Relaxed surfaces of Fe2Li2Ru2O9 (P-3c1)

Miller indices refer to the conventional cell with roughly a = 5.0 Å, c = 13.6 Å. A slab's termination, or an adsorbate's site, needn't be the most stable one. Unless it was free, the lattice is the bulk crystal's, which may come from another functional.

A (10-12) slab (12 Fe, 12 Li, 54 O and 12 Ru atoms), relaxed in r2SCAN:
90
Lattice="4.9995 0 0 0 16.2102 0 0 0 26.6508" pbc="T T F"
O 4.154 7.399 7.301
O 3.344 15.504 7.301
Li 4.928 0.298 7.983
Li 2.571 8.404 7.983
O 1.629 6.527 8.403
O 0.87 14.632 8.403
O 1.675 1.184 8.552
O 0.823 9.289 8.552
Ru 0.054 7.497 8.821
Ru 2.445 15.602 8.822
Fe 2.528 5.258 9.311
Fe 4.97 13.363 9.311
O 3.859 0.605 9.568
O 3.21 3.447 9.564
O 4.279 5.852 9.631
O 3.639 8.71 9.568
O 4.288 11.552 9.564
O 3.219 13.957 9.632
Ru 2.414 1.718 10.266
Ru 0.084 9.824 10.266
Fe 4.831 4.118 10.397
Fe 2.668 12.223 10.397
O 0.768 8.095 10.707
O 1.731 16.2 10.708
O 0.769 2.578 10.867
O 1.545 5.169 10.92
O 1.73 10.683 10.867
O 0.954 13.274 10.92
Li 4.927 0.43 11.161
Li 2.571 8.534 11.161
Li 4.981 6.744 11.755
Li 2.519 14.849 11.755
O 3.376 1.811 12.051
O 4.117 4.423 12.127
O 4.123 9.916 12.051
O 3.382 12.528 12.127
O 3.143 7.019 12.259
O 4.356 15.125 12.259
Ru 2.428 5.214 12.628
Ru 0.071 13.319 12.628
Fe 4.97 2.789 12.879
Fe 2.53 10.894 12.879
O 0.833 1.044 13.31
O 1.667 3.602 13.341
O 1.006 6.375 13.326
O 1.667 9.149 13.309
O 0.832 11.707 13.341
O 1.494 14.48 13.325
Fe 2.53 1.857 13.772
Fe 4.97 9.962 13.772
Ru 2.429 7.536 14.023
Ru 0.071 15.641 14.023
O 3.143 5.731 14.391
O 4.356 13.836 14.392
O 3.383 0.223 14.524
O 4.117 8.328 14.524
O 4.123 2.835 14.6
O 3.376 10.94 14.6
Li 4.981 6.007 14.896
Li 2.518 14.112 14.896
Li 2.572 4.216 15.49
Li 4.928 12.322 15.49
O 1.546 7.582 15.731
O 0.955 15.686 15.731
O 1.731 2.068 15.784
O 0.77 10.173 15.784
O 0.769 4.656 15.943
O 1.732 12.761 15.944
Fe 2.669 0.528 16.254
Fe 4.832 8.633 16.254
Ru 0.085 2.927 16.385
Ru 2.415 11.032 16.385
O 4.28 6.899 17.019
O 3.22 15.004 17.02
O 4.289 1.198 17.087
O 3.64 4.041 17.083
O 3.211 9.304 17.087
O 3.86 12.146 17.083
Fe 2.53 7.492 17.34
Fe 4.971 15.598 17.34
Ru 0.055 5.254 17.829
Ru 2.446 13.359 17.829
O 0.824 3.462 18.099
O 1.677 11.567 18.099
O 1.63 6.224 18.248
O 0.871 14.329 18.248
Li 2.572 4.348 18.668
Li 4.929 12.452 18.668
O 4.156 5.352 19.35
O 3.345 13.456 19.35

A (10-10) slab (12 Fe, 12 Li, 54 O and 12 Ru atoms), relaxed in r2SCAN:
90
Lattice="4.9995 0 0 0 13.7035 0 0 0 26.0386" pbc="T T F"
O 3.669 1.133 7.262
O 3.489 5.765 7.258
O 1.331 7.984 7.263
O 1.511 12.617 7.259
Li 0.132 2.724 7.404
O 1.926 3.391 7.378
Li 4.868 9.576 7.405
O 3.074 10.242 7.379
Fe 4.999 6.732 7.49
Fe 0.001 13.584 7.489
O 0.919 1.13 8.646
Ru 2.639 2.045 8.62
Ru 2.592 4.79 8.598
O 4.081 7.982 8.647
Ru 2.36 8.897 8.62
Ru 2.408 11.641 8.598
O 4.021 3.442 8.672
O 0.883 5.69 8.729
O 0.979 10.294 8.672
O 4.117 12.542 8.729
O 1.871 3.403 9.844
O 3.128 10.255 9.845
Li 0.098 4.089 10.131
O 3.399 5.763 10.109
Li 4.901 10.941 10.131
O 1.601 12.615 10.109
Fe 0.045 0.188 10.207
O 3.36 1.083 10.157
Fe 4.954 7.039 10.207
O 1.64 7.935 10.157
Li 2.501 2.784 11.535
O 0.793 5.741 11.529
Li 2.498 9.636 11.536
O 4.207 12.593 11.529
O 0.921 1.116 11.607
Fe 2.484 6.664 11.561
O 4.078 7.968 11.607
Fe 2.516 13.516 11.561
O 4.301 3.423 11.788
O 0.698 10.275 11.788
O 3.337 1.083 12.979
Ru 0.001 2.058 13.025
O 1.427 3.426 13.019
Ru 0.001 4.793 13.014
O 1.663 7.935 12.979
Ru 4.998 8.91 13.025
O 3.572 10.278 13.019
Ru 4.998 11.645 13.014
O 3.337 5.768 13.06
O 1.663 12.62 13.06
O 4.301 3.429 14.251
O 0.698 10.28 14.251
O 0.921 5.736 14.431
O 4.078 12.587 14.432
Fe 2.483 0.188 14.478
O 0.793 1.11 14.51
Li 2.501 4.067 14.503
Fe 2.516 7.039 14.478
O 4.207 7.962 14.51
Li 2.498 10.919 14.503
Fe 0.045 6.664 15.831
Fe 4.954 13.516 15.831
O 3.398 1.088 15.929
Li 0.098 2.763 15.908
O 3.36 5.769 15.881
O 1.601 7.94 15.929
Li 4.901 9.615 15.908
O 1.639 12.62 15.881
O 1.871 3.449 16.194
O 3.128 10.3 16.194
O 0.882 1.162 17.31
O 4.117 8.013 17.31
Ru 2.592 2.062 17.441
O 4.02 3.409 17.367
Ru 2.639 4.807 17.419
O 0.918 5.721 17.392
Ru 2.407 8.914 17.441
O 0.979 10.261 17.367
Ru 2.36 11.659 17.419
O 4.081 12.573 17.392
Fe 4.999 0.12 18.549
Fe 0.001 6.971 18.549
Li 0.132 4.128 18.634
Li 4.867 10.979 18.634
O 1.926 3.461 18.66
O 3.073 10.313 18.66
O 3.489 1.086 18.78
O 3.669 5.719 18.776
O 1.511 7.938 18.78
O 1.33 12.571 18.776

A (10-11) slab (12 Fe, 12 Li, 54 O and 12 Ru atoms), relaxed in r2SCAN:
90
Lattice="4.9995 0 0 2.4998 14.3712 0 0 0 28.8763" pbc="T T F"
O 3.335 0.095 7.331
Li 4.934 1.243 7.734
O 1.721 2.26 8.052
O 3.428 4.555 8.62
O 3.353 13.918 8.621
Ru 2.437 0.593 8.781
Fe 4.928 5.42 9.079
O 3.895 1.884 9.221
O 1.295 6.71 9.281
Ru 2.492 3.194 9.586
Fe 2.442 12.959 9.827
Li 4.887 8.17 9.862
O 0.815 4.11 10.034
O 3.112 8.856 10.041
O 5.68 13.561 9.975
O 1.744 1.619 10.453
O 6.723 11.266 10.539
O 4.045 6.308 10.568
Li 4.974 2.175 10.796
Ru 2.339 7.183 10.808
Fe 5.104 12.151 11.178
O 3.374 3.726 11.329
O 6.011 8.574 11.265
O 3.417 13.261 11.421
Ru 2.499 9.816 11.617
Fe 4.952 4.912 11.758
Li 2.483 0.678 11.863
O 1.622 5.845 12.018
O 4.173 10.727 11.969
O 4.321 1.026 12.271
O 3.15 8.151 12.394
O 0.786 3.329 12.727
O 5.855 12.843 12.772
Li 4.949 8.682 12.852
Fe 2.494 4.176 12.972
Ru 2.545 13.758 13.069
O 6.615 10.318 13.327
O 4.073 5.401 13.386
O 1.45 0.675 13.469
Li 2.483 7.006 13.791
Ru 5.005 1.991 13.857
Fe 5.018 11.465 13.905
O 3.33 2.874 14.162
O 5.678 7.543 14.235
O 3.327 12.367 14.174
O 4.321 0.306 14.642
O 1.67 4.975 14.714
O 4.172 9.853 14.702
Ru 4.994 5.858 15.02
Fe 2.482 10.755 14.972
Li 2.517 0.843 15.085
O 3.549 7.174 15.408
O 0.926 2.448 15.491
O 5.884 11.902 15.549
Ru 4.954 8.462 15.807
Fe 2.505 3.673 15.905
Li 2.55 13.539 16.024
O 4.214 4.52 16.15
O 1.644 9.377 16.104
O 4.349 14.069 16.483
O 5.678 6.823 16.606
O 3.377 2.004 16.859
O 3.327 11.493 16.907
Li 2.516 7.171 17.013
Fe 5.047 2.937 17.118
Ru 5.001 12.404 17.259
O 1.626 4.123 17.547
O 4.083 8.959 17.455
O 6.488 13.646 17.611
Fe 2.395 10.069 17.698
Ru 2.66 0.666 18.068
Li 5.025 5.674 18.08
O 0.954 1.541 18.308
O 5.776 10.955 18.338
O 3.256 6.23 18.423
O 4.185 3.739 18.843
O 4.388 13.364 18.835
O 1.819 8.659 18.901
Fe 5.057 9.262 19.049
Li 2.613 14.05 19.014
Ru 2.507 4.655 19.29
O 3.704 1.139 19.595
O 1.104 5.965 19.656
Fe 5.071 2.429 19.798
Ru 2.563 7.256 20.095
O 1.572 3.294 20.256
O 4.147 8.302 20.255
O 3.279 5.589 20.824
Li 5.065 6.606 21.142
O 1.665 7.754 21.545

A (11-22) slab (20 Fe, 20 Li, 90 O and 20 Ru atoms), relaxed in r2SCAN:
150
Lattice="8.6594 0 0 0 14.587 0 0 0 26.2569" pbc="T T F"
Li 3.617 10.656 7.085
O 7.255 11.773 7.247
O 1.715 11.871 7.304
O 0.077 14.298 7.301
O 4.332 12.388 7.361
Li 7.714 3.049 7.517
O 6.188 4.28 7.655
O 0.275 9.431 7.661
Ru 0.169 11.134 7.777
O 0.109 6.657 7.86
O 5.721 6.85 8.061
O 2.808 6.852 8.11
Ru 4.597 3.611 8.186
O 4.257 9.306 8.241
O 4.544 1.9 8.42
Fe 1.467 5.567 8.445
Fe 7.218 5.826 8.418
Fe 5.868 12.532 8.372
Fe 2.985 12.88 8.579
O 0.069 4.209 8.693
O 7.463 1.739 8.806
O 2.994 4.265 8.753
O 1.259 1.73 8.871
Ru 0.063 0.197 8.99
Ru 4.302 7.469 9.036
Li 1.311 8.216 9.05
Li 5.89 0.813 9.427
O 7.126 13.603 9.437
O 8.648 11.266 9.631
O 1.504 13.564 9.564
O 4.405 13.672 9.601
Li 2.912 1.941 9.722
O 5.841 11.176 9.676
O 2.91 11.282 9.663
Ru 0.036 2.741 10.027
Li 7.151 9.487 9.977
Ru 4.292 10.002 10.065
O 3.041 8.538 10.23
O 5.54 8.53 10.229
O 4.416 5.943 10.316
O 7.195 5.986 10.348
O 1.44 6.024 10.357
O 0.003 8.426 10.572
Fe 1.472 11.929 10.805
Fe 7.207 12.243 10.841
O 8.652 1.049 10.924
Fe 5.799 4.618 10.869
Fe 2.903 4.855 10.87
O 1.515 3.418 11.115
O 4.298 3.419 11.194
O 7.222 3.407 11.153
O 3.114 0.897 11.279
O 5.575 0.902 11.292
Ru 8.651 6.648 11.448
Ru 4.336 13.952 11.491
Li 5.744 7.381 11.712
Li 1.412 0.13 11.762
O 7.237 10.44 11.898
O 0.048 12.801 11.933
O 2.863 12.79 11.942
O 1.467 10.42 12.017
O 4.271 10.382 11.991
O 5.762 12.753 11.98
Li 2.873 8.528 12.129
Li 7.256 1.273 12.173
Ru 4.349 1.936 12.416
Ru 0.007 9.227 12.4
O 1.213 7.691 12.597
O 7.422 7.699 12.575
O 0.043 5.174 12.725
O 5.78 5.215 12.709
O 2.844 5.161 12.762
Fe 1.41 3.718 13.023
O 4.314 7.554 12.957
Fe 5.756 11.003 13.033
Fe 7.25 4.015 13.234
Fe 2.904 11.317 13.224
O 4.345 0.179 13.3
O 2.879 2.518 13.548
O 5.816 2.572 13.495
O 8.616 2.559 13.532
O 1.237 0.034 13.682
O 7.446 0.041 13.66
Ru 4.31 5.797 13.841
Ru 8.652 13.093 13.857
Li 1.403 6.46 14.084
Li 5.786 13.792 14.128
O 7.193 11.899 14.24
O 5.797 9.53 14.314
O 8.612 9.519 14.324
O 2.897 9.567 14.277
O 4.388 11.938 14.266
O 1.422 11.88 14.358
Li 2.915 0.352 14.545
Li 7.247 7.603 14.495
Ru 0.008 1.085 14.809
Ru 4.323 8.368 14.766
O 3.084 6.83 14.965
O 5.545 6.836 14.978
O 1.438 4.326 15.104
O 4.362 4.314 15.063
O 7.145 4.315 15.142
O 0.007 6.684 15.332
Fe 5.756 2.878 15.387
Fe 2.86 3.115 15.388
Fe 1.453 10.077 15.416
Fe 7.187 10.391 15.452
O 8.657 13.894 15.685
O 1.464 1.747 15.909
O 7.22 1.709 15.9
O 4.243 1.79 15.941
O 3.119 13.79 16.028
O 5.619 13.782 16.027
Ru 8.623 4.992 16.23
Ru 4.367 12.317 16.192
Li 1.508 12.833 16.28
Li 5.748 5.792 16.535
O 5.749 11.038 16.594
O 0.011 11.053 16.626
O 2.818 11.143 16.581
O 4.255 8.648 16.656
O 7.156 8.756 16.693
Li 2.769 6.92 16.83
O 1.534 8.717 16.82
Ru 4.358 0.264 17.221
Li 7.349 14.103 17.207
Ru 8.596 7.536 17.267
O 7.4 6.003 17.386
O 5.666 3.468 17.504
O 1.196 5.994 17.451
O 8.59 3.524 17.564
Fe 5.674 9.439 17.678
Fe 1.441 1.906 17.839
Fe 7.192 2.166 17.812
O 4.115 5.833 17.837
Fe 2.791 9.788 17.885
O 4.402 13.014 18.016
O 5.852 0.881 18.147
Ru 4.063 4.121 18.071
O 2.938 0.883 18.196
O 8.551 1.076 18.397
Ru 8.491 11.186 18.48
O 2.472 3.452 18.602
O 8.384 12.889 18.596
Li 0.946 4.684 18.74
O 4.328 9.932 18.896
O 8.582 8.022 18.955
O 6.944 10.449 18.953
O 1.404 10.547 19.01
Li 5.042 11.664 19.172

A (10-14) slab (16 Fe, 16 Li, 72 O and 16 Ru atoms, net moment 0.7 μB), relaxed in r2SCAN:
120
Lattice="4.9995 0 0 0 22.0846 0 0 0 25.2246" pbc="T T F"
O 4.005 13.881 6.86
O 3.36 20.429 7.247
O 4.979 1.822 7.298
O 1.615 9.402 7.264
O 4.048 8.123 7.955
O 0.886 19.222 7.996
O 0.69 4.84 8.108
O 0.772 12.336 8.114
O 4.301 15.997 8.128
Ru 0.003 13.94 8.222
Li 4.963 21.119 8.222
Li 0.16 10.473 8.282
Ru 4.948 3.124 8.363
Fe 4.979 6.702 8.479
Fe 4.977 17.735 8.465
Ru 2.527 8.937 8.698
O 1.665 14.737 8.652
Ru 2.465 19.986 8.708
Li 2.515 12.447 8.79
Li 2.347 1.481 8.941
O 3.179 3.568 8.891
O 1.742 7.129 8.914
Fe 2.657 16.285 9.029
O 3.222 18.194 8.961
Fe 2.362 5.294 9.102
O 3.3 10.729 9.077
O 1.701 21.796 9.055
O 4.087 13.5 9.828
O 3.883 20.845 9.831
O 0.865 2.481 9.926
O 1.126 9.791 9.851
O 0.982 17.095 9.94
O 4.031 5.997 9.953
O 3.249 1.374 10.724
O 3.267 8.828 10.692
O 1.731 19.888 10.689
O 1.612 4.943 10.836
O 1.771 12.417 10.764
O 3.372 15.954 10.782
Ru 2.553 10.569 10.918
Ru 2.451 21.62 10.919
Fe 2.428 3.185 11.083
Fe 2.582 14.194 11.072
Li 2.513 18.232 11.18
Li 2.466 7.227 11.279
Li 0.055 9.122 11.29
Li 4.937 20.15 11.279
Ru 0.072 16.544 11.537
Fe 4.916 1.86 11.598
Ru 4.927 5.52 11.598
Fe 0.069 12.886 11.568
O 0.838 14.778 11.596
O 4.162 3.757 11.675
O 0.831 0.17 11.781
O 0.637 7.351 11.845
O 4.188 11.199 11.783
O 4.349 18.366 11.797
O 3.415 21.141 12.55
O 3.505 6.385 12.637
O 1.577 10.093 12.56
O 1.494 17.412 12.588
O 1.584 2.656 12.675
O 3.423 13.704 12.664
O 4.169 1.542 13.444
O 0.651 5.43 13.428
O 0.812 12.598 13.441
O 4.362 16.446 13.38
O 0.838 20.04 13.549
O 4.161 9.019 13.629
Ru 0.072 18.277 13.627
Fe 0.084 21.936 13.627
Ru 4.928 7.253 13.687
Fe 4.931 10.911 13.656
Li 0.063 3.647 13.946
Li 4.945 14.675 13.934
Li 2.533 16.57 13.945
Li 2.486 5.565 14.044
Fe 2.572 20.612 14.141
Fe 2.417 9.602 14.153
Ru 2.548 2.177 14.306
Ru 2.446 13.227 14.307
O 1.627 7.843 14.443
O 3.388 18.854 14.388
O 1.75 0.338 14.5
O 3.269 3.909 14.535
O 3.229 11.38 14.46
O 1.732 14.969 14.532
O 4.017 6.702 15.285
O 0.968 17.8 15.272
O 4.134 21.316 15.299
O 1.117 2.952 15.394
O 0.912 10.297 15.397
O 3.874 14.006 15.373
O 1.7 13.068 16.148
Fe 2.637 18.503 16.123
O 3.299 2 16.169
Fe 2.343 7.512 16.196
Li 2.653 0.231 16.284
O 1.778 5.602 16.264
O 3.258 16.668 16.311
O 1.821 20.229 16.334
Li 2.484 11.35 16.434
Ru 2.534 3.811 16.516
Ru 2.473 14.86 16.527
O 3.335 9.059 16.572
Fe 0.021 17.095 16.745
Fe 0.023 6.062 16.76
Li 4.84 13.324 16.942
Ru 0.051 20.673 16.861
Li 0.036 2.678 17.003
Ru 4.996 9.857 17.002
O 0.699 7.8 17.097
O 4.228 11.461 17.11
O 4.309 18.956 17.116
O 4.113 4.575 17.229
O 0.952 15.674 17.269
O 0.021 21.975 17.926
O 1.64 3.368 17.978
O 3.385 14.395 17.961
O 0.995 9.916 18.365

A (10-14) slab (16 Fe, 16 Li, 72 O and 16 Ru atoms, net moment 3.8 μB), relaxed in r2SCAN:
120
Lattice="4.9995 0 0 0 22.0846 0 0 0 25.2246" pbc="T T F"
O 4.002 13.881 6.865
O 0.179 1.957 7.132
O 3.37 20.419 7.25
O 1.62 9.396 7.267
O 4.06 8.141 7.964
O 0.893 19.217 7.998
O 0.669 4.908 8.086
O 0.772 12.333 8.116
O 4.303 15.994 8.131
Ru 0.004 13.937 8.224
Li 4.976 21.081 8.223
Ru 0.011 3.113 8.328
Li 0.16 10.465 8.282
Fe 4.991 6.715 8.485
Fe 4.981 17.731 8.469
Ru 2.532 8.937 8.702
O 1.667 14.734 8.663
Ru 2.472 19.982 8.711
Li 2.516 12.448 8.792
Li 2.344 1.493 8.919
O 3.23 3.589 8.852
O 1.755 7.125 8.931
Fe 2.658 16.283 9.031
O 3.228 18.192 8.97
Fe 2.342 5.249 9.11
O 3.299 10.732 9.08
O 1.707 21.795 9.051
O 4.088 13.499 9.829
O 3.887 20.843 9.834
O 0.875 2.483 9.935
O 1.127 9.79 9.854
O 0.984 17.095 9.945
O 4.011 6.024 9.951
O 3.252 1.375 10.721
O 3.268 8.832 10.697
O 1.733 19.888 10.69
O 1.599 4.929 10.828
O 1.77 12.418 10.767
O 3.376 15.954 10.785
Ru 2.552 10.571 10.921
Ru 2.452 21.621 10.915
Fe 2.434 3.169 11.087
Fe 2.582 14.198 11.071
Li 2.519 18.229 11.183
Li 2.467 7.219 11.257
Li 0.056 9.124 11.292
Li 4.94 20.154 11.291
Ru 0.074 16.543 11.543
Fe 4.929 1.855 11.581
Ru 4.916 5.523 11.594
Fe 0.07 12.884 11.567
O 0.839 14.777 11.597
O 4.154 3.753 11.675
O 0.83 0.169 11.783
O 0.635 7.352 11.842
O 4.188 11.199 11.784
O 4.356 18.369 11.808
O 3.418 21.148 12.546
O 3.498 6.389 12.635
O 1.576 10.096 12.564
O 1.502 17.408 12.59
O 1.582 2.649 12.679
O 3.423 13.701 12.661
O 4.17 1.543 13.442
O 0.644 5.428 13.417
O 0.811 12.598 13.441
O 4.364 16.445 13.383
O 0.846 20.044 13.55
O 4.161 9.02 13.628
Ru 0.084 18.274 13.631
Fe 0.07 21.942 13.644
Ru 4.925 7.254 13.681
Fe 4.93 10.913 13.658
Li 0.059 3.643 13.933
Li 4.944 14.673 13.933
Li 2.48 5.567 14.042
Li 2.533 16.578 13.968
Fe 2.565 20.628 14.137
Fe 2.417 9.598 14.154
Ru 2.548 2.176 14.31
Ru 2.447 13.226 14.304
O 1.624 7.843 14.439
O 3.401 18.868 14.397
O 1.748 0.337 14.504
O 3.267 3.909 14.534
O 3.229 11.379 14.458
O 1.731 14.965 14.527
O 4.015 6.702 15.28
O 0.989 17.773 15.274
O 4.124 21.314 15.29
O 1.113 2.954 15.391
O 0.912 10.298 15.395
O 3.873 14.007 15.371
O 1.7 13.065 16.145
Fe 2.657 18.548 16.115
O 3.293 2.002 16.174
Fe 2.342 7.513 16.193
Li 2.655 0.22 16.305
O 1.772 5.605 16.255
O 3.244 16.671 16.294
Li 2.483 11.348 16.432
O 1.77 20.208 16.373
Ru 2.527 3.815 16.514
Ru 2.467 14.859 16.522
O 3.333 9.063 16.561
Fe 0.009 17.082 16.739
Fe 0.018 6.066 16.755
Li 4.84 13.332 16.942
Ru 4.989 20.684 16.897
Li 0.023 2.716 17.002
Ru 4.995 9.86 17
O 0.697 7.802 17.093
O 4.227 11.463 17.109
O 4.331 18.889 17.138
O 4.107 4.579 17.227
O 0.939 15.656 17.261
O 1.63 3.377 17.975
O 3.38 14.401 17.957
O 4.821 21.84 18.093
O 0.997 9.916 18.36

A (11-20) slab (20 Fe, 20 Li, 90 O and 20 Ru atoms), relaxed in r2SCAN:
150
Lattice="8.6594 0 0 0 13.7035 0 0 0 27.2504" pbc="T T F"
O 0 10.277 7.219
O 1.433 7.921 7.826
O 7.225 12.633 7.826
O 1.265 3.356 7.949
O 7.397 3.497 7.947
O 4.493 7.742 7.876
O 4.166 12.813 7.876
O 7.127 7.874 7.971
O 1.532 12.682 7.972
Fe 2.876 7.172 8.648
Ru 0.024 8.897 8.551
Li 5.774 9.528 8.581
Li 2.885 11.029 8.58
Ru 8.635 11.658 8.551
Fe 5.783 13.383 8.649
Ru 0.058 2.101 8.706
Ru 8.602 4.75 8.706
Fe 5.83 6.855 8.689
Fe 2.83 13.7 8.69
Li 5.939 2.622 8.797
Li 2.724 4.232 8.797
O 4.307 1.128 9.344
O 7.137 1.107 9.341
O 1.523 5.745 9.342
O 4.353 5.724 9.344
O 1.246 10.265 9.282
O 7.413 10.29 9.282
O 1.522 1.07 9.529
O 7.138 5.782 9.528
O 4.329 10.277 9.697
O 0 3.425 10.092
O 0.073 7.951 10.322
O 5.774 7.986 10.326
O 2.886 12.569 10.327
O 8.586 12.604 10.322
O 3.101 3.44 10.405
O 5.558 3.412 10.405
O 2.863 7.973 10.36
O 5.797 12.582 10.36
Fe 7.222 0.178 11.089
Ru 4.314 2.04 11.099
Ru 4.345 4.812 11.099
Fe 1.436 6.674 11.089
Fe 7.258 7.041 11.147
Li 1.426 9.643 11.074
Li 7.234 10.914 11.074
Fe 1.401 13.514 11.147
Li 1.504 2.706 11.172
Li 7.155 4.147 11.172
Ru 4.33 8.918 11.16
Ru 4.33 11.636 11.16
O 0.046 1.12 11.919
O 2.845 1.1 11.926
O 8.613 5.732 11.919
O 5.814 5.752 11.925
O 3.095 10.273 11.862
O 5.564 10.282 11.862
O 5.747 1.08 11.964
O 2.913 5.771 11.965
O 0 10.278 12.214
O 4.33 3.426 12.515
O 1.426 7.935 12.757
O 7.181 7.947 12.847
O 4.382 7.955 12.831
O 1.478 12.608 12.847
O 4.277 12.6 12.831
O 7.233 12.62 12.757
O 1.229 3.426 12.914
O 7.43 3.426 12.914
Fe 2.882 0.174 13.632
Ru 0.005 2.054 13.623
Li 5.768 2.771 13.599
Li 2.891 4.081 13.599
Ru 8.655 4.798 13.624
Fe 5.778 6.678 13.632
Fe 2.882 7.025 13.618
Ru 0.005 8.905 13.627
Ru 8.655 11.65 13.627
Fe 5.778 13.53 13.618
Li 5.768 9.623 13.652
Li 2.891 10.932 13.652
O 1.229 10.278 14.336
O 7.431 10.277 14.336
O 4.382 1.103 14.42
O 7.182 1.095 14.403
O 4.277 5.749 14.42
O 1.478 5.756 14.403
O 1.426 1.083 14.493
O 7.233 5.769 14.493
O 4.33 10.278 14.736
O 0 3.426 15.037
O 5.747 7.932 15.286
O 0.046 7.971 15.331
O 2.846 7.952 15.325
O 2.913 12.623 15.286
O 5.814 12.603 15.325
O 8.614 12.584 15.332
O 3.095 3.422 15.389
O 5.564 3.43 15.388
Fe 7.259 0.189 16.103
Ru 4.33 2.067 16.09
Ru 4.33 4.785 16.09
Fe 1.401 6.663 16.104
Li 1.504 9.557 16.078
Li 7.155 10.998 16.078
Li 1.426 2.79 16.177
Li 7.234 4.061 16.177
Fe 7.223 7.029 16.161
Ru 4.314 8.892 16.151
Ru 4.346 11.663 16.152
Fe 1.437 13.526 16.162
O 3.102 10.291 16.846
O 5.558 10.264 16.845
O 0.074 1.099 16.929
O 2.862 1.121 16.89
O 5.773 1.134 16.923
O 2.886 5.717 16.924
O 5.797 5.731 16.89
O 8.586 5.753 16.929
O 0 10.278 17.159
O 4.33 3.426 17.553
O 1.522 7.922 17.722
O 7.137 12.633 17.721
O 4.307 7.98 17.906
O 7.136 7.959 17.908
O 1.522 12.596 17.909
O 4.352 12.576 17.907
O 1.246 3.413 17.968
O 7.414 3.438 17.968
Ru 0.057 8.953 18.544
Li 5.936 9.471 18.453
Li 2.721 11.082 18.453
Ru 8.601 11.602 18.544
Fe 5.829 0.003 18.561
Fe 2.876 0.32 18.602
Fe 5.784 6.532 18.602
Fe 2.83 6.849 18.562
Ru 0.025 2.046 18.699
Li 5.774 2.675 18.671
Li 2.886 4.175 18.669
Ru 8.635 4.806 18.699
O 7.127 1.022 19.279
O 1.533 5.83 19.279
O 1.263 10.207 19.303
O 7.394 10.348 19.302
O 4.493 0.891 19.374
O 1.434 1.071 19.424
O 7.227 5.782 19.424
O 4.167 5.962 19.374
O 0 3.426 20.031
